Relaxed structures from a DFT study of N on O's site next to a vacancy of Al in Al2O3 (C2/m)

They can include metastable forms and reference structures, such as a clean host or a free molecule. Learned potentials proposed many of the starting structures, and made any amorphous part.

A periodic cell (Al75NO113, charge -2, net moment 2 μB), relaxed in DD-r2SCAN (33.2% exact exchange):
189
Lattice="1.3586 11.5454 -5.41 -10.3475 5.7727 -5.41 3.1359 7.2159 10.82" pbc="T T T"
Al -8.977 17.305 -10.756
Al -8.346 14.511 -9.238
O -7.953 11.495 -7.53
O -7.952 14.372 -7.535
N -7.926 17.307 -7.443
Al -5.124 12.967 -7.001
Al -5.139 15.861 -6.993
O -4.182 11.538 -6.718
O -4.212 14.421 -6.719
Al -8.254 10.044 -6.408
Al -8.246 12.926 -6.417
Al -2.38 14.425 -6.401
Al -8.252 15.746 -6.37
O -6.425 10.094 -5.771
O -6.43 12.969 -5.779
O -6.435 15.857 -5.769
O -6.433 18.778 -5.76
O -0.548 11.533 -5.621
O -8.408 11.521 -5.054
O -2.562 12.994 -5.056
O -8.389 8.635 -5.045
O -2.566 10.083 -5.032
O -8.403 14.397 -5.039
O -2.557 15.876 -5.043
Al -6.672 5.77 -4.389
Al -6.59 8.658 -4.409
Al -0.784 10.105 -4.373
Al -6.592 11.538 -4.417
Al -0.787 12.953 -4.372
Al -6.583 14.425 -4.399
Al -6.599 17.338 -4.414
Al -6.583 20.252 -4.39
O 1.037 10.121 -4.213
O 1.034 12.932 -4.213
O -4.771 8.662 -4.076
O -4.774 11.544 -4.107
O -4.769 14.454 -4.111
O -4.768 17.349 -4.092
Al -3.848 7.212 -3.802
Al -3.839 10.111 -3.792
Al -3.849 12.996 -3.839
Al -3.835 15.897 -3.797
O -6.917 4.321 -3.268
O -6.921 7.218 -3.27
O -1.058 8.632 -3.281
O -6.902 10.102 -3.285
O -6.876 12.988 -3.28
O -1.056 14.426 -3.293
O -6.904 15.889 -3.293
O -6.897 18.791 -3.291
O -1.132 11.525 -3.221
O -3.426 13.006 -2.177
O -3.464 4.34 -2.114
O -3.457 7.218 -2.104
O -3.46 10.109 -2.099
O -3.456 15.891 -2.105
O -3.461 18.786 -2.108
Al -0.646 5.688 -1.602
Al -6.506 7.223 -1.583
Al -0.657 8.609 -1.594
Al -6.505 10.114 -1.589
Al -0.626 11.517 -1.578
Al -6.47 13.003 -1.563
Al -0.659 14.429 -1.602
Al -6.507 15.909 -1.593
Al -0.667 17.314 -1.606
Al -6.501 18.839 -1.594
Al -6.525 21.81 -1.605
O 0.262 4.219 -1.329
O -5.591 5.772 -1.294
O 0.269 7.156 -1.309
O -5.586 8.663 -1.299
O 0.296 10.052 -1.321
O -5.575 11.541 -1.297
O 0.287 12.985 -1.325
O -5.582 14.472 -1.304
O 0.272 15.878 -1.326
O -5.594 17.369 -1.315
O -5.597 20.311 -1.327
Al -3.757 5.773 -0.977
Al -3.758 8.682 -0.973
Al -3.736 11.608 -0.958
Al -3.747 14.39 -0.951
Al -3.767 17.322 -0.975
Al -3.77 20.238 -0.985
Al 2.088 13.092 -0.945
O -1.951 2.877 -0.382
O -1.934 5.752 -0.368
O -1.935 8.633 -0.362
O -7.813 10.103 -0.374
O -1.89 11.484 -0.357
O -7.829 12.995 -0.447
O -1.901 14.496 -0.367
O -1.941 17.341 -0.365
O -3.809 12.993 0.229
O -3.917 7.214 0.373
O -3.906 10.103 0.374
O 1.938 11.549 0.361
O 1.926 14.446 0.369
O -3.911 15.883 0.369
O -3.922 18.77 0.363
O -3.896 21.656 0.369
Al -7.997 11.553 0.948
Al -2.082 4.296 0.969
Al -2.098 7.202 0.983
Al -2.096 10.108 0.98
Al -2.191 12.99 1.004
Al -2.095 15.875 0.982
Al -2.094 18.762 0.986
O -0.259 4.262 1.301
O -0.269 7.183 1.3
O -6.114 8.736 1.329
O -0.261 10.085 1.299
O -0.293 12.992 1.302
O -0.263 15.895 1.317
O -6.113 17.259 1.319
O -0.26 18.767 1.312
O -6.108 20.215 1.315
O -6.246 11.569 1.413
O -6.246 14.416 1.41
Al 0.647 2.759 1.581
Al 0.645 5.718 1.578
Al -5.208 7.271 1.606
Al 0.643 8.634 1.592
Al -5.184 10.238 1.607
Al 0.632 11.55 1.589
Al 0.629 14.433 1.606
Al -5.19 15.754 1.601
Al 0.675 17.327 1.608
Al -5.212 18.735 1.592
O -2.398 5.754 2.104
O -2.391 8.647 2.11
O -2.383 11.528 2.127
O -2.379 14.452 2.127
O 3.368 15.897 2.123
O -2.39 17.327 2.12
O -2.398 20.196 2.128
Al -6.443 12.993 2.545
O 1.035 2.906 3.282
O 1.034 5.77 3.266
O 1.032 8.671 3.275
O -4.753 10.118 3.302
O 1.039 11.551 3.284
O -4.81 12.981 3.295
O 1.031 14.424 3.298
O -4.757 15.844 3.295
O 1.065 17.314 3.302
O 1.065 20.204 3.293
Al -2.026 8.66 3.809
Al -2.009 11.549 3.814
Al -1.999 14.434 3.814
Al -1.993 17.322 3.817
O -1.095 7.215 4.08
O -1.092 10.1 4.099
O -6.865 11.687 4.084
O -1.081 12.987 4.109
O -6.865 14.28 4.082
O -1.075 15.876 4.112
Al 0.727 4.352 4.396
Al 0.735 7.221 4.386
Al 0.728 10.11 4.409
Al -5.015 11.559 4.425
Al 0.742 12.989 4.432
Al -5.012 14.405 4.421
Al 0.749 15.877 4.431
Al 0.849 18.758 4.42
O 2.536 10.118 5.033
O 2.562 12.998 5.048
O 2.541 15.871 5.04
O -3.295 8.66 5.057
O -3.262 11.542 5.078
O -3.259 14.429 5.074
O 0.557 5.78 5.738
O 0.556 8.669 5.74
O -5.299 12.983 5.701
O 0.573 11.556 5.77
O 0.579 14.42 5.787
Al 2.351 8.665 6.356
Al -3.456 10.096 6.416
Al 2.406 11.52 6.414
Al 2.416 14.43 6.389
O -1.629 10.102 6.737
O -1.659 12.992 6.745
Al -0.687 8.662 7.013
Al -0.711 11.556 7.009
O 2.148 7.222 7.435
O 2.014 10.094 7.528
O 2.108 12.971 7.522
Al 2.47 9.935 9.208

A periodic cell (Al75NO113, charge +1, net moment 1 μB), relaxed in r2SCAN:
189
Lattice="1.3651 11.64 -5.4524 -10.4439 5.82 -5.4524 3.1743 7.275 10.9047" pbc="T T T"
Al -8.412 14.661 -9.294
N -7.856 16.961 -8.627
O -8.032 11.619 -7.59
O -8.078 14.548 -7.545
O -8.1 17.363 -7.524
Al -5.184 13.079 -7.055
Al -5.18 15.985 -7.061
O -4.226 11.639 -6.778
O -4.25 14.537 -6.773
Al -8.344 10.148 -6.454
Al -8.341 13.037 -6.459
Al -2.399 14.549 -6.448
Al -8.4 15.844 -6.259
O -6.54 18.876 -5.856
O -6.491 10.191 -5.831
O -6.501 13.093 -5.814
O -6.527 15.998 -5.842
O -0.576 11.635 -5.676
O -8.473 8.728 -5.108
O -2.607 10.176 -5.081
O -8.491 11.626 -5.087
O -2.593 13.106 -5.087
O -2.579 16.006 -5.091
O -8.498 14.502 -5.012
Al -6.716 5.827 -4.513
Al -6.672 8.712 -4.486
Al -6.66 11.619 -4.47
Al -6.644 17.448 -4.47
Al -0.827 10.221 -4.4
Al -0.79 13.074 -4.412
Al -6.637 14.511 -4.435
Al -6.649 20.344 -4.419
O 1.037 10.263 -4.22
O 1.04 13.011 -4.249
O -4.835 8.722 -4.122
O -4.829 11.639 -4.122
O -4.816 14.551 -4.126
O -4.816 17.46 -4.138
Al -3.887 7.27 -3.844
Al -3.898 10.178 -3.841
Al -3.878 13.087 -3.846
Al -3.865 16.006 -3.849
O -6.959 4.381 -3.317
O -7.02 7.25 -3.33
O -1.077 8.745 -3.296
O -6.98 10.171 -3.337
O -6.975 13.076 -3.297
O -1.078 14.546 -3.309
O -6.973 16.002 -3.347
O -6.977 18.906 -3.328
O -6.94 21.859 -3.342
O -1.178 11.643 -3.24
O -3.48 4.369 -2.144
O -3.478 7.267 -2.132
O -3.516 10.178 -2.124
O -3.513 13.099 -2.13
O -3.5 16.016 -2.134
O -3.485 18.939 -2.133
Al -6.531 10.157 -1.662
Al -6.535 16.049 -1.66
Al -0.66 5.774 -1.601
Al -6.568 7.257 -1.636
Al -0.668 8.702 -1.599
Al -0.678 11.626 -1.585
Al -6.564 13.097 -1.598
Al -0.67 14.544 -1.615
Al -0.673 17.456 -1.61
Al -6.569 18.975 -1.609
Al -6.564 21.968 -1.598
O 0.26 4.303 -1.342
O -5.636 5.812 -1.312
O 0.262 7.246 -1.295
O -5.634 8.702 -1.324
O 0.275 10.173 -1.3
O -5.658 11.63 -1.292
O 0.284 13.079 -1.322
O -5.659 14.568 -1.31
O 0.277 16.002 -1.311
O -5.632 17.506 -1.342
O -5.652 20.445 -1.35
Al -3.782 5.811 -0.996
Al -3.787 8.715 -0.994
Al -3.791 11.638 -0.998
Al -3.791 14.558 -1.003
Al -3.794 17.485 -1
Al -3.814 20.402 -0.983
Al 2.054 13.199 -0.871
O -1.966 2.918 -0.377
O -1.951 5.811 -0.355
O -1.959 8.73 -0.354
O -7.866 10.126 -0.435
O -1.961 14.549 -0.376
O -1.967 17.461 -0.37
O -1.965 11.635 -0.349
O -7.835 13.095 -0.242
O 1.934 11.633 0.349
O -3.961 13.097 0.346
O -3.944 7.272 0.371
O -3.959 10.189 0.376
O 1.955 14.576 0.391
O -3.96 16.002 0.359
O -3.957 18.928 0.361
O -3.934 21.833 0.377
Al -7.96 11.458 0.81
Al -2.092 4.338 0.984
Al -2.113 7.252 1.005
Al -2.118 10.172 1.006
Al -2.125 13.096 1.002
Al -2.121 16.019 0.994
Al -2.123 18.928 1.002
O -0.252 4.301 1.348
O -6.188 8.728 1.304
O -0.258 10.159 1.34
O -6.231 11.65 1.337
O -0.265 13.103 1.303
O -6.225 14.555 1.326
O -0.267 16.028 1.311
O -6.183 17.487 1.302
O -0.268 18.926 1.32
O -6.164 20.434 1.335
O -0.273 7.233 1.36
Al 0.65 2.768 1.559
Al 0.669 5.766 1.62
Al -5.237 7.275 1.612
Al -5.249 10.185 1.614
Al 0.642 11.639 1.619
Al -5.259 13.103 1.573
Al 0.636 14.568 1.637
Al -5.251 16.03 1.599
Al 0.66 17.474 1.633
Al -5.251 18.959 1.607
Al 0.639 8.688 1.677
O -2.426 5.798 2.137
O -2.415 8.716 2.141
O -2.392 11.63 2.131
O -2.393 14.561 2.119
O -2.422 17.471 2.13
O -2.429 20.374 2.146
O -4.693 13.094 3.195
O 1.02 2.848 3.306
O 1.075 5.824 3.348
O -4.821 10.186 3.302
O 1.064 11.662 3.313
O 1.079 14.565 3.321
O -4.812 16.009 3.282
O 1.12 17.477 3.318
O 1.117 20.365 3.318
O 1.074 8.718 3.379
Al -2.015 11.646 3.841
Al -2.005 14.561 3.83
Al -2.01 17.471 3.84
Al -2.042 8.727 3.853
O -1.081 10.176 4.136
O -1.073 13.101 4.118
O -6.945 14.478 4.126
O -1.065 16.017 4.114
O -1.093 7.27 4.153
O -6.947 11.725 4.167
Al 0.735 4.336 4.383
Al 0.736 10.234 4.433
Al -5.107 11.675 4.373
Al -5.103 14.529 4.353
Al 0.723 7.273 4.504
Al 0.756 13.125 4.466
Al 0.767 16.024 4.467
Al 0.839 18.923 4.466
O 2.588 10.241 5.018
O -3.327 8.73 5.094
O -3.3 11.626 5.079
O 2.584 13.117 5.093
O -3.292 14.571 5.067
O 2.575 16.021 5.095
O -5.312 13.118 5.568
O 0.597 11.64 5.82
O 0.592 14.556 5.824
O 0.649 5.865 5.881
O 0.651 8.693 5.894
Al 2.487 8.931 6.271
Al -3.492 10.186 6.442
Al 2.423 11.71 6.469
Al 2.441 14.595 6.45
O -1.641 10.186 6.773
O -1.665 13.102 6.763
Al -0.708 8.742 7.088
Al -0.723 11.655 7.058
O 2.142 10.179 7.555
O 2.119 13.126 7.593
Al 2.518 10.064 9.292
Al 3.148 7.306 10.799

A periodic cell (Al75NO113, net moment 2 μB), relaxed in r2SCAN:
189
Lattice="1.3651 11.64 -5.4524 -10.4439 5.82 -5.4524 3.1743 7.275 10.9047" pbc="T T T"
Al -8.428 14.686 -9.31
N -6.92 17.462 -7.812
O -8.034 11.629 -7.586
O -8.051 14.578 -7.568
O -8.149 17.444 -7.47
Al -5.174 13.092 -7.057
Al -5.255 16.016 -7.096
O -4.217 11.646 -6.778
O -4.276 14.568 -6.773
Al -8.337 13.066 -6.465
Al -8.346 10.156 -6.447
Al -2.421 14.557 -6.448
Al -8.409 15.892 -6.314
O -6.481 10.201 -5.842
O -6.499 13.094 -5.819
O -6.536 15.971 -5.786
O -6.54 18.927 -5.773
O -0.568 11.647 -5.671
O -8.458 8.734 -5.094
O -2.583 10.185 -5.092
O -8.488 11.631 -5.087
O -2.597 13.118 -5.087
O -2.586 16.013 -5.089
O -8.509 14.514 -5.041
Al -6.69 5.819 -4.512
Al -6.623 8.75 -4.517
Al -6.651 11.639 -4.473
Al -0.781 10.217 -4.404
Al -0.788 13.076 -4.412
Al -6.644 14.536 -4.446
Al -6.664 17.454 -4.437
Al -6.651 20.331 -4.413
O -4.784 8.758 -4.165
O 1.036 10.255 -4.216
O 1.029 13.027 -4.22
O -4.815 11.65 -4.123
O -4.82 14.554 -4.112
O -4.829 17.463 -4.121
Al -3.874 16.01 -3.85
Al -3.895 7.279 -3.848
Al -3.86 10.2 -3.844
Al -3.873 13.099 -3.84
O -6.837 4.305 -3.39
O -6.841 7.333 -3.401
O -1.091 8.741 -3.299
O -6.957 10.192 -3.346
O -6.975 13.09 -3.301
O -1.094 14.553 -3.307
O -6.983 16.001 -3.319
O -6.987 18.912 -3.292
O -6.933 21.861 -3.336
O -1.198 11.644 -3.243
O -3.487 4.367 -2.146
O -3.489 7.265 -2.136
O -3.527 10.174 -2.117
O -3.52 13.1 -2.12
O -3.507 16.017 -2.131
O -3.487 18.936 -2.131
Al -6.641 7.224 -1.654
Al -6.527 10.142 -1.666
Al -0.66 5.775 -1.596
Al -0.682 8.704 -1.602
Al -0.677 11.63 -1.596
Al -6.56 13.093 -1.602
Al -0.681 14.55 -1.615
Al -6.532 16.048 -1.643
Al -0.669 17.456 -1.612
Al -6.567 18.98 -1.587
Al -6.551 21.978 -1.589
O 0.258 4.303 -1.332
O -5.651 5.809 -1.314
O 0.262 7.253 -1.302
O -5.661 8.674 -1.318
O 0.249 10.17 -1.285
O -5.661 11.624 -1.291
O 0.253 13.094 -1.296
O -5.66 14.565 -1.297
O 0.278 16.002 -1.312
O -5.632 17.507 -1.325
O -5.647 20.447 -1.338
Al -3.81 5.808 -1.004
Al -3.817 8.702 -0.998
Al -3.797 11.634 -0.992
Al -3.798 14.559 -0.996
Al -3.795 17.485 -0.998
Al -3.813 20.402 -0.982
Al 2.034 13.168 -0.863
O -1.973 2.925 -0.376
O -1.956 5.812 -0.356
O -1.972 8.722 -0.355
O -7.863 10.131 -0.436
O -1.972 11.634 -0.353
O -1.971 14.555 -0.375
O -1.965 17.457 -0.372
O -7.828 13.091 -0.243
O -3.953 7.267 0.372
O -3.967 10.186 0.377
O 1.926 11.636 0.405
O -3.967 13.096 0.359
O 1.942 14.581 0.394
O -3.965 16.004 0.366
O -3.953 18.923 0.365
O -3.923 21.818 0.375
Al -7.952 11.452 0.811
Al -2.096 4.337 0.98
Al -2.119 7.249 0.997
Al -2.124 10.165 0.997
Al -2.129 13.09 0.996
Al -2.123 16.013 0.993
Al -2.116 18.916 1.002
O -6.188 8.735 1.324
O -6.226 11.654 1.345
O -0.278 13.098 1.317
O -6.22 14.551 1.341
O -0.27 16.02 1.311
O -6.182 17.489 1.313
O -0.258 18.909 1.314
O -6.166 20.436 1.339
O -0.251 4.298 1.355
O -0.273 7.232 1.359
O -0.271 10.154 1.351
Al 0.659 2.763 1.573
Al 0.671 5.764 1.619
Al -5.246 7.277 1.612
Al -5.249 10.187 1.624
Al 0.627 11.633 1.638
Al -5.254 13.102 1.603
Al 0.633 14.559 1.638
Al -5.251 16.031 1.614
Al 0.669 17.459 1.632
Al -5.249 18.966 1.611
Al 0.646 8.689 1.663
O -2.425 5.799 2.137
O -2.422 8.71 2.137
O -2.401 11.625 2.122
O -2.401 14.557 2.112
O -2.419 17.463 2.129
O -2.407 20.354 2.139
O -4.709 13.095 3.233
O 1.038 2.84 3.318
O 1.076 5.818 3.348
O -4.817 10.185 3.308
O 1.062 11.657 3.328
O 1.076 14.558 3.321
O -4.822 16.011 3.296
O 1.129 17.477 3.314
O 1.112 20.366 3.323
O 1.077 8.714 3.374
Al -2.034 8.724 3.844
Al -2.01 11.644 3.827
Al -1.997 14.559 3.818
Al -1.995 17.476 3.836
O -1.075 10.173 4.122
O -1.067 13.097 4.103
O -1.056 16.017 4.096
O -1.086 7.268 4.15
O -6.93 11.73 4.184
O -6.932 14.469 4.183
Al 0.74 4.323 4.39
Al 0.74 10.228 4.439
Al -5.103 11.668 4.406
Al -5.102 14.527 4.396
Al 0.732 7.266 4.5
Al 0.757 13.124 4.474
Al 0.776 16.022 4.467
Al 0.855 18.921 4.475
O 2.592 10.235 5.032
O -3.292 11.619 5.048
O -3.288 14.573 5.035
O -3.318 8.716 5.084
O 2.584 13.111 5.105
O 2.572 16.004 5.081
Al -7.264 13.098 5.447
O -5.304 13.099 5.665
O 0.603 11.628 5.829
O 0.594 14.55 5.821
O 0.654 5.86 5.881
O 0.666 8.677 5.896
Al 2.495 8.923 6.279
Al -3.461 10.154 6.416
Al 2.421 11.704 6.483
Al 2.439 14.595 6.452
O -1.603 10.152 6.737
O -1.635 13.097 6.728
Al -0.691 8.719 7.09
Al -0.731 11.639 7.057
O 2.153 10.164 7.572
O 2.119 13.123 7.6
Al 2.529 10.047 9.316

A periodic cell (Al75NO113, charge -2, net moment 2 μB), relaxed in r2SCAN:
189
Lattice="1.3651 11.64 -5.4524 -10.4439 5.82 -5.4524 3.1743 7.275 10.9047" pbc="T T T"
Al -9.065 17.447 -10.837
Al -8.43 14.629 -9.312
O -8.03 11.59 -7.591
O -8.028 14.489 -7.597
N -8.007 17.449 -7.489
Al -5.175 13.074 -7.056
Al -5.191 15.992 -7.048
O -4.224 11.633 -6.77
O -4.256 14.54 -6.772
Al -8.333 10.127 -6.46
Al -8.325 13.033 -6.47
Al -2.408 14.543 -6.453
Al -8.329 15.877 -6.427
O -6.488 10.177 -5.817
O -6.493 13.075 -5.826
O -6.497 15.987 -5.813
O -6.494 18.931 -5.804
O -0.557 11.628 -5.662
O -8.467 8.707 -5.084
O -2.593 10.166 -5.07
O -8.486 11.616 -5.094
O -2.589 13.1 -5.096
O -8.48 14.516 -5.079
O -2.584 16.006 -5.082
Al -6.654 11.633 -4.451
Al -6.737 5.817 -4.422
Al -6.653 8.73 -4.442
Al -0.796 10.189 -4.403
Al -0.798 13.059 -4.402
Al -6.646 14.543 -4.433
Al -6.66 17.479 -4.447
Al -6.646 20.417 -4.422
O 1.042 10.204 -4.243
O 1.039 13.038 -4.243
O -4.818 8.732 -4.11
O -4.821 11.638 -4.141
O -4.815 14.572 -4.145
O -4.814 17.49 -4.124
Al -3.889 13.102 -3.87
Al -3.888 7.27 -3.833
Al -3.879 10.193 -3.822
Al -3.874 16.026 -3.827
O -6.982 4.356 -3.293
O -6.986 7.277 -3.295
O -1.07 8.703 -3.306
O -6.965 10.185 -3.311
O -6.94 13.095 -3.307
O -1.068 14.545 -3.317
O -6.967 16.019 -3.318
O -6.96 18.944 -3.315
O -1.145 11.62 -3.242
O -3.459 13.112 -2.196
O -3.497 4.376 -2.132
O -3.49 7.277 -2.121
O -3.494 10.192 -2.116
O -3.489 16.02 -2.122
O -3.494 18.939 -2.125
Al -0.652 5.736 -1.614
Al -6.566 7.281 -1.596
Al -0.663 8.68 -1.606
Al -6.562 10.197 -1.601
Al -0.63 11.611 -1.587
Al -6.529 13.109 -1.577
Al -0.664 14.549 -1.614
Al -6.564 16.038 -1.605
Al -0.672 17.457 -1.618
Al -6.558 18.991 -1.605
Al -6.581 21.986 -1.616
O 0.263 4.255 -1.339
O -5.641 5.819 -1.305
O 0.271 7.215 -1.32
O -5.637 8.733 -1.309
O 0.297 10.134 -1.329
O -5.626 11.637 -1.306
O 0.288 13.092 -1.332
O -5.633 14.589 -1.313
O 0.274 16.008 -1.336
O -5.644 17.509 -1.324
O -5.647 20.475 -1.336
Al -3.792 5.82 -0.987
Al -3.794 8.752 -0.983
Al -3.77 11.703 -0.967
Al 2.107 13.196 -0.959
Al -3.781 14.507 -0.96
Al -3.801 17.463 -0.985
Al -3.804 20.403 -0.995
O -7.899 13.102 -0.453
O -1.969 2.901 -0.385
O -1.952 5.799 -0.372
O -1.954 8.704 -0.366
O -7.882 10.185 -0.378
O -1.908 11.577 -0.359
O -1.918 14.616 -0.37
O -1.959 17.482 -0.368
O -3.842 13.1 0.232
O -3.951 7.273 0.376
O -3.941 10.186 0.378
O 1.957 11.644 0.371
O 1.945 14.563 0.372
O -3.945 16.012 0.373
O -3.955 18.923 0.367
O -3.929 21.832 0.373
Al -2.098 4.332 0.979
Al -2.115 7.262 0.992
Al -2.115 10.191 0.989
Al -8.065 11.647 0.956
Al -2.211 13.096 1.013
Al -2.112 16.004 0.991
Al -2.111 18.915 0.996
O -0.261 4.298 1.31
O -0.27 7.243 1.309
O -6.168 8.805 1.339
O -0.264 10.168 1.31
O -0.297 13.099 1.313
O -0.264 16.025 1.328
O -6.166 17.402 1.329
O -0.261 18.921 1.321
O -6.161 20.38 1.325
O -6.297 11.663 1.421
O -6.296 14.534 1.418
Al 0.653 2.783 1.592
Al 0.651 5.767 1.589
Al -5.254 7.329 1.618
Al 0.65 8.707 1.602
Al -5.231 10.318 1.619
Al 0.635 11.645 1.603
Al 0.636 14.551 1.617
Al -5.237 15.887 1.612
Al 0.681 17.469 1.621
Al -5.258 18.889 1.604
O -2.416 5.802 2.122
O -2.411 8.719 2.127
O -2.404 11.623 2.145
O -2.399 14.57 2.144
O 3.402 16.027 2.141
O -2.408 17.468 2.137
O -2.416 20.361 2.144
Al -6.493 13.099 2.56
O 1.047 2.931 3.306
O 1.046 5.818 3.29
O 1.044 8.742 3.299
O -4.793 10.2 3.326
O 1.05 11.646 3.31
O -4.85 13.088 3.317
O 1.043 14.543 3.323
O -4.796 15.975 3.319
O 1.079 17.457 3.327
O 1.08 20.369 3.318
Al -2.038 8.731 3.839
Al -2.021 11.644 3.844
Al -2.011 14.553 3.844
Al -2.005 17.465 3.847
O -1.1 7.274 4.113
O -1.097 10.183 4.132
O -6.922 11.782 4.118
O -1.086 13.094 4.142
O -6.921 14.398 4.115
O -1.079 16.007 4.144
Al 0.739 4.387 4.429
Al 0.747 7.28 4.418
Al 0.739 10.192 4.442
Al -5.054 11.653 4.456
Al 0.753 13.096 4.465
Al -5.05 14.523 4.452
Al 0.761 16.007 4.464
Al 0.863 18.913 4.454
O -3.32 8.731 5.096
O 2.563 10.202 5.072
O -3.287 11.636 5.117
O 2.589 13.105 5.087
O -3.284 14.547 5.112
O 2.568 16.001 5.079
O -5.339 13.09 5.746
O 0.569 5.827 5.784
O 0.568 8.74 5.786
O 0.585 11.65 5.816
O 0.59 14.539 5.833
Al 2.379 8.737 6.407
Al 2.444 14.548 6.441
Al -3.48 10.178 6.467
Al 2.433 11.614 6.467
O -1.637 10.184 6.789
O -1.668 13.098 6.797
Al -0.687 8.733 7.068
Al -0.713 11.651 7.063
O 2.179 7.281 7.493
O 2.04 10.177 7.588
O 2.134 13.078 7.582
Al 2.504 10.019 9.281
